Relaxed structures: Pa-3 FeS2(100) on Cmc21 HfGeTe4(010)

3 cells of FeS2(100) on 2 of HfGeTe4(010), with [011] along [100]; the film is strained by +4.5% and −3.5% in the plane and +0.1% along its normal. The learned potential PET-MAD placed the film on the substrate, for up to three pairs of terminations. DFT then relaxed up to 6 Å on each side of the interface, with the rest of the substrate held and the rest of the film rigid, and the same atoms of each slab alone.

The interface (54 Fe, 12 Ge, 12 Hf, 108 S and 48 Te atoms), relaxed in r2SCAN+rVV10:
234
Lattice="-7.9606 0 0 -3.9803 -11.0356 0 0 0 61.44" pbc="T T F"
Te -7.958 -0.343 6.61
Te -3.978 -0.343 6.61
Te -7.959 -8.937 7.855
Te -3.979 -8.937 7.855
Te -5.976 -3.018 8.197
Te -1.996 -3.018 8.197
Hf -9.952 -11.005 8.737
Hf -5.972 -11.005 8.737
Te -9.951 -6.356 9.862
Te -5.971 -6.356 9.862
Ge -7.963 -3.4 9.961
Ge -3.983 -3.4 9.961
Ge -9.952 -8.925 10.639
Ge -5.972 -8.925 10.639
Te -7.961 -0.827 10.744
Te -3.981 -0.827 10.744
Hf -7.961 -5.508 11.864
Hf -3.98 -5.508 11.864
Te -7.961 -8.511 12.387
Te -3.98 -8.511 12.387
Te -5.97 -3.447 12.695
Te -1.99 -3.447 12.695
Te -9.951 -5.843 14.029
Te -5.97 -5.843 14.029
Te -5.97 -0.325 14.647
Te -1.99 -0.325 14.647
Te -9.951 -8.965 15.981
Te -5.97 -8.965 15.981
Te -7.961 -2.993 16.289
Te -3.98 -2.993 16.289
Hf -7.961 -11.026 16.812
Hf -3.98 -11.026 16.812
Te -7.961 -6.356 17.961
Te -3.98 -6.356 17.961
Ge -5.97 -3.428 18.035
Ge -1.99 -3.428 18.035
Ge -7.961 -8.946 18.738
Ge -3.98 -8.946 18.738
Te -5.97 -0.838 18.812
Te -1.99 -0.838 18.812
Hf -5.97 -5.508 19.961
Hf -1.99 -5.508 19.961
Te -9.951 -8.511 20.485
Te -5.97 -8.511 20.485
Te -7.961 -3.447 20.793
Te -3.98 -3.447 20.793
Te -7.961 -5.843 22.127
Te -3.98 -5.843 22.127
Te -7.961 -0.325 22.744
Te -3.98 -0.325 22.744
Te -7.961 -8.965 24.078
Te -3.98 -8.965 24.078
Te -5.97 -2.993 24.386
Te -1.99 -2.993 24.386
Hf -9.952 -11.025 24.916
Hf -5.969 -11.03 24.899
Te -9.974 -6.366 26.038
Te -5.952 -6.353 26.036
Ge -7.967 -3.399 26.127
Ge -3.977 -3.411 26.141
Ge -9.963 -8.941 26.842
Ge -5.96 -8.947 26.813
Te -7.966 -0.828 26.913
Te -3.967 -0.83 26.916
Hf -7.965 -5.507 27.986
Hf -3.993 -5.5 28.057
Te -7.945 -8.552 28.564
Te -4 -8.538 28.609
Te -5.981 -3.349 28.806
Te -1.996 -3.514 28.898
Te -9.86 -6.005 30.146
Te -6.05 -5.705 30.189
S -8.595 -11.022 32.096
S -8.568 -3.601 32.121
S -7.646 -0.843 32.126
S -7.607 -8.229 32.172
S -4.549 -7.387 32.169
S -3.668 -4.44 32.159
Fe -5.566 -5.472 32.743
Fe -9.626 -5.427 32.734
Fe -9.523 -9.15 32.837
Fe -1.573 -1.772 32.846
Fe -5.638 -1.735 32.84
Fe -5.622 -9.11 32.858
S -6.696 -10.982 33.305
S -11.585 -10.125 33.301
S -2.7 -7.306 33.338
S -7.615 -6.441 33.275
S -6.71 -3.625 33.292
S -3.649 -2.74 33.356
S -8.696 -9.149 34.808
S -5.641 -8.295 34.825
S -4.729 -5.464 34.794
S -9.615 -4.614 34.798
S -0.738 -1.787 34.81
S -5.647 -0.933 34.816
Fe -11.6 -10.992 35.429
Fe -7.632 -10.995 35.421
Fe -7.624 -7.31 35.421
Fe -3.64 -7.311 35.427
Fe -7.627 -3.641 35.416
Fe -3.644 -3.627 35.438
S -9.61 -6.331 36.036
S -6.541 -5.478 36.047
S -5.631 -2.66 36.05
S -5.63 -10.019 36.052
S -10.522 -9.153 36.06
S -2.562 -1.798 36.066
S -8.529 -10.995 37.493
S -7.619 -8.171 37.5
S -4.549 -7.316 37.493
S -3.639 -4.492 37.5
S -8.529 -3.638 37.493
S -7.619 -0.814 37.5
Fe -9.617 -9.152 38.118
Fe -5.636 -9.153 38.117
Fe -9.616 -5.474 38.117
Fe -5.637 -5.473 38.118
Fe -5.636 -1.796 38.117
Fe -1.657 -1.795 38.118
S -6.722 -10.99 38.741
S -3.655 -10.132 38.738
S -2.742 -7.311 38.741
S -7.635 -6.454 38.738
S -6.722 -3.633 38.741
S -3.655 -2.775 38.738
S -8.711 -9.153 40.192
S -5.644 -8.293 40.197
S -4.731 -5.474 40.192
S -1.664 -4.615 40.197
S -0.751 -1.796 40.192
S -5.644 -0.936 40.197
Fe -11.607 -10.992 40.818
Fe -7.622 -10.992 40.816
Fe -7.627 -7.314 40.818
Fe -3.642 -7.314 40.816
Fe -7.622 -3.635 40.816
Fe -3.647 -3.635 40.818
S -5.629 -10.009 41.434
S -10.518 -9.157 41.441
S -9.609 -6.33 41.434
S -6.538 -5.478 41.441
S -5.629 -2.652 41.434
S -2.557 -1.8 41.441
S -8.529 -10.995 42.889
S -7.619 -8.171 42.897
S -4.549 -7.316 42.889
S -3.639 -4.492 42.897
S -8.529 -3.638 42.889
S -7.619 -0.814 42.897
Fe -9.617 -9.152 43.514
Fe -5.636 -9.153 43.513
Fe -9.616 -5.474 43.513
Fe -5.637 -5.473 43.514
Fe -5.636 -1.796 43.513
Fe -1.657 -1.795 43.514
S -6.722 -10.99 44.137
S -3.655 -10.132 44.135
S -2.742 -7.311 44.137
S -7.635 -6.454 44.135
S -6.722 -3.633 44.137
S -3.655 -2.775 44.135
S -8.711 -9.153 45.588
S -5.644 -8.293 45.593
S -4.731 -5.474 45.588
S -1.664 -4.615 45.593
S -0.751 -1.796 45.588
S -5.644 -0.936 45.593
Fe -11.607 -10.992 46.214
Fe -7.622 -10.992 46.212
Fe -7.627 -7.314 46.214
Fe -3.642 -7.314 46.212
Fe -7.622 -3.635 46.212
Fe -3.647 -3.635 46.214
S -5.629 -10.009 46.83
S -10.518 -9.157 46.837
S -9.609 -6.33 46.83
S -6.538 -5.478 46.837
S -5.629 -2.652 46.83
S -2.557 -1.8 46.837
S -8.529 -10.995 48.285
S -7.619 -8.171 48.293
S -4.549 -7.316 48.285
S -3.639 -4.492 48.293
S -8.529 -3.638 48.285
S -7.619 -0.814 48.293
Fe -9.617 -9.152 48.91
Fe -5.636 -9.153 48.91
Fe -9.616 -5.474 48.91
Fe -5.637 -5.473 48.91
Fe -5.636 -1.796 48.91
Fe -1.657 -1.795 48.91
S -6.722 -10.99 49.533
S -3.655 -10.132 49.531
S -2.742 -7.311 49.533
S -7.635 -6.454 49.531
S -6.722 -3.633 49.533
S -3.655 -2.775 49.531
S -8.706 -9.151 50.969
S -5.639 -8.279 50.974
S -4.725 -5.472 50.969
S -1.659 -4.6 50.974
S -0.745 -1.794 50.969
S -5.639 -0.922 50.974
Fe -11.606 -10.989 51.589
Fe -7.611 -10.995 51.588
Fe -7.626 -7.311 51.589
Fe -3.631 -7.316 51.588
Fe -7.611 -3.638 51.588
Fe -3.645 -3.632 51.589
S -5.636 -10.018 52.195
S -10.524 -9.165 52.206
S -9.616 -6.34 52.195
S -6.544 -5.487 52.206
S -5.636 -2.661 52.195
S -2.564 -1.808 52.206
S -8.566 -11.018 53.727
S -7.649 -8.21 53.73
S -4.586 -7.339 53.727
S -3.669 -4.531 53.73
S -8.566 -3.661 53.727
S -7.649 -0.853 53.73
Fe -9.712 -9.164 54.157
Fe -5.646 -9.23 54.155
Fe -9.626 -5.551 54.155
Fe -5.731 -5.486 54.157
Fe -5.646 -1.873 54.155
Fe -1.751 -1.807 54.157
S -6.691 -10.992 54.89
S -3.661 -10.114 54.864
S -2.711 -7.314 54.89
S -7.642 -6.436 54.864
S -6.691 -3.635 54.89
S -3.661 -2.757 54.864

The strained slab of Pa-3 FeS2(100) alone (54 Fe and 108 S atoms), relaxed in r2SCAN+rVV10:
162
Lattice="-7.9606 0 0 -3.9803 -11.0356 0 0 0 35.84" pbc="T T F"
S -8.599 -11.012 6.517
S -7.643 -8.206 6.547
S -4.619 -7.334 6.517
S -3.663 -4.527 6.547
S -8.599 -3.655 6.517
S -7.643 -0.849 6.546
Fe -9.532 -9.139 7.239
Fe -5.64 -9.092 7.247
Fe -5.552 -5.46 7.239
Fe -9.62 -5.413 7.247
Fe -1.571 -1.782 7.239
Fe -5.64 -1.735 7.247
S -6.701 -10.979 7.708
S -11.598 -10.114 7.7
S -2.721 -7.301 7.708
S -7.617 -6.436 7.7
S -6.701 -3.622 7.708
S -3.637 -2.757 7.7
S -8.71 -9.149 9.211
S -5.65 -8.294 9.222
S -4.729 -5.47 9.211
S -1.67 -4.616 9.222
S -0.749 -1.792 9.211
S -5.65 -0.937 9.221
Fe -11.611 -10.993 9.834
Fe -7.639 -10.998 9.827
Fe -7.631 -7.315 9.834
Fe -3.659 -7.32 9.827
Fe -7.639 -3.641 9.827
Fe -3.65 -3.636 9.834
S -5.639 -10.021 10.455
S -10.532 -9.159 10.466
S -9.62 -6.342 10.455
S -6.552 -5.48 10.466
S -5.639 -2.663 10.455
S -2.572 -1.802 10.466
S -8.538 -10.999 11.9
S -7.629 -8.174 11.907
S -4.558 -7.32 11.9
S -3.649 -4.496 11.907
S -8.538 -3.641 11.9
S -7.629 -0.817 11.907
Fe -9.627 -9.155 12.525
Fe -5.646 -9.156 12.524
Fe -9.626 -5.478 12.524
Fe -5.647 -5.477 12.525
Fe -5.646 -1.799 12.524
Fe -1.666 -1.798 12.525
S -6.732 -10.994 13.148
S -3.664 -10.136 13.145
S -2.752 -7.315 13.148
S -7.645 -6.458 13.145
S -6.732 -3.637 13.148
S -3.664 -2.779 13.145
S -8.721 -9.157 14.599
S -5.654 -8.297 14.604
S -4.741 -5.478 14.599
S -1.673 -4.618 14.604
S -0.76 -1.8 14.599
S -5.654 -0.94 14.604
Fe -11.617 -10.996 15.225
Fe -7.632 -10.996 15.223
Fe -7.637 -7.317 15.225
Fe -3.652 -7.317 15.223
Fe -7.632 -3.639 15.223
Fe -3.656 -3.639 15.225
S -5.639 -10.013 15.841
S -10.527 -9.16 15.847
S -9.619 -6.334 15.841
S -6.547 -5.482 15.847
S -5.639 -2.656 15.841
S -2.567 -1.803 15.847
S -8.538 -10.999 17.296
S -7.629 -8.174 17.303
S -4.558 -7.32 17.296
S -3.649 -4.496 17.303
S -8.538 -3.641 17.296
S -7.629 -0.817 17.303
Fe -9.627 -9.155 17.921
Fe -5.646 -9.156 17.92
Fe -9.626 -5.478 17.92
Fe -5.647 -5.477 17.921
Fe -5.646 -1.799 17.92
Fe -1.666 -1.798 17.921
S -6.732 -10.994 18.544
S -3.664 -10.136 18.541
S -2.752 -7.315 18.544
S -7.645 -6.458 18.541
S -6.732 -3.637 18.544
S -3.664 -2.779 18.541
S -8.721 -9.157 19.995
S -5.654 -8.297 20
S -4.741 -5.478 19.995
S -1.673 -4.618 20
S -0.76 -1.8 19.995
S -5.654 -0.94 20
Fe -11.617 -10.996 20.621
Fe -7.632 -10.996 20.619
Fe -7.637 -7.317 20.621
Fe -3.652 -7.317 20.619
Fe -7.632 -3.639 20.619
Fe -3.656 -3.639 20.621
S -5.639 -10.013 21.237
S -10.527 -9.16 21.244
S -9.619 -6.334 21.237
S -6.547 -5.482 21.244
S -5.639 -2.656 21.237
S -2.567 -1.803 21.244
S -8.538 -10.999 22.692
S -7.629 -8.174 22.699
S -4.558 -7.32 22.692
S -3.649 -4.496 22.699
S -8.538 -3.641 22.692
S -7.629 -0.817 22.699
Fe -9.627 -9.155 23.317
Fe -5.646 -9.156 23.316
Fe -9.626 -5.478 23.316
Fe -5.647 -5.477 23.317
Fe -5.646 -1.799 23.316
Fe -1.666 -1.798 23.317
S -6.732 -10.994 23.94
S -3.664 -10.136 23.937
S -2.752 -7.315 23.94
S -7.645 -6.458 23.937
S -6.732 -3.637 23.94
S -3.664 -2.779 23.937
S -8.715 -9.155 25.376
S -5.649 -8.283 25.381
S -4.735 -5.476 25.376
S -1.669 -4.604 25.381
S -0.755 -1.797 25.376
S -5.649 -0.925 25.381
Fe -11.616 -10.993 25.996
Fe -7.621 -10.998 25.995
Fe -7.635 -7.314 25.996
Fe -3.64 -7.32 25.995
Fe -7.621 -3.641 25.995
Fe -3.655 -3.636 25.996
S -5.646 -10.022 26.601
S -10.534 -9.169 26.613
S -9.626 -6.343 26.601
S -6.554 -5.49 26.613
S -5.646 -2.665 26.601
S -2.574 -1.812 26.613
S -8.576 -11.022 28.133
S -7.658 -8.213 28.137
S -4.596 -7.343 28.133
S -3.678 -4.535 28.137
S -8.576 -3.665 28.133
S -7.658 -0.856 28.137
Fe -9.721 -9.168 28.563
Fe -5.655 -9.233 28.562
Fe -9.636 -5.555 28.562
Fe -5.741 -5.489 28.563
Fe -5.655 -1.876 28.562
Fe -1.761 -1.811 28.563
S -6.701 -10.996 29.297
S -3.671 -10.118 29.271
S -2.721 -7.317 29.297
S -7.651 -6.439 29.271
S -6.701 -3.639 29.297
S -3.671 -2.761 29.271
